Relaxed crystal structures

Sr3Tm4O9 (R3), relaxed in r2SCAN:
{"group": "R3", "cell": {"a": 5.875, "c": 24.792}, "sites": [["Sr", "3a", 0, 0, 0.008], ["Sr", "3a", 0, 0, 0.4052], ["Sr", "3a", 0, 0, 0.5758], ["Tm", "3a", 0, 0, 0.1461], ["Tm", "3a", 0, 0, 0.271], ["Tm", "3a", 0, 0, 0.7072], ["Tm", "3a", 0, 0, 0.8328], ["O", "9b", 0.3455, 0.2644, 0.0984], ["O", "9b", 0.6444, 0.7183, 0.8739], ["O", "9b", 0.4138, -0.0054, -0.0096]]}

Ra3Tm4O9 (R-3), relaxed in r2SCAN:
{"group": "R-3", "cell": {"a": 6.079, "c": 25.092}, "sites": [["Ra", "3a", 0, 0, 0], ["Ra", "6c", 0, 0, 0.4205], ["Tm", "6c", 0, 0, 0.1573], ["Tm", "6c", 0, 0, 0.2817], ["O", "9e", 0.5, 0, 0], ["O", "18f", 0.0135, 0.4658, 0.4445]]}

Ba3Tm2O6 (R-3m), relaxed in r2SCAN:
{"group": "R-3m", "cell": {"a": 11.31, "c": 5.743}, "sites": [["Ba", "9e", 0.5, 0, 0], ["Tm", "3a", 0, 0, 0], ["Tm", "3b", 0, 0, 0.5], ["O", "18h", 0.0875, 0.9125, 0.7379]]}

Ba3Tm2O6 (R3), relaxed in r2SCAN:
{"group": "R3", "cell": {"a": 11.367, "c": 5.745}, "sites": [["Ba", "9b", 0.5078, 0.0066, 0.02], ["Tm", "3a", 0, 0, -0.0134], ["Tm", "3a", 0, 0, 0.4781], ["O", "9b", 0.0929, 0.9198, 0.7192], ["O", "9b", 0.1735, 0.1059, 0.2406]]}

Ba3Tm4O9 (R3), relaxed in PBEsol:
{"group": "R3", "cell": {"a": 5.972, "c": 24.825}, "sites": [["Ba", "3a", 0, 0, 0.993], ["Ba", "3a", 0, 0, 0.4069], ["Ba", "3a", 0, 0, 0.5697], ["Tm", "3a", 0, 0, 0.1445], ["Tm", "3a", 0, 0, 0.2692], ["Tm", "3a", 0, 0, 0.706], ["Tm", "3a", 0, 0, 0.8305], ["O", "9b", 0.3478, 0.2424, 0.0983], ["O", "9b", 0.6488, 0.7547, 0.8747], ["O", "9b", 0.4481, -0.002, -0.0118]]}
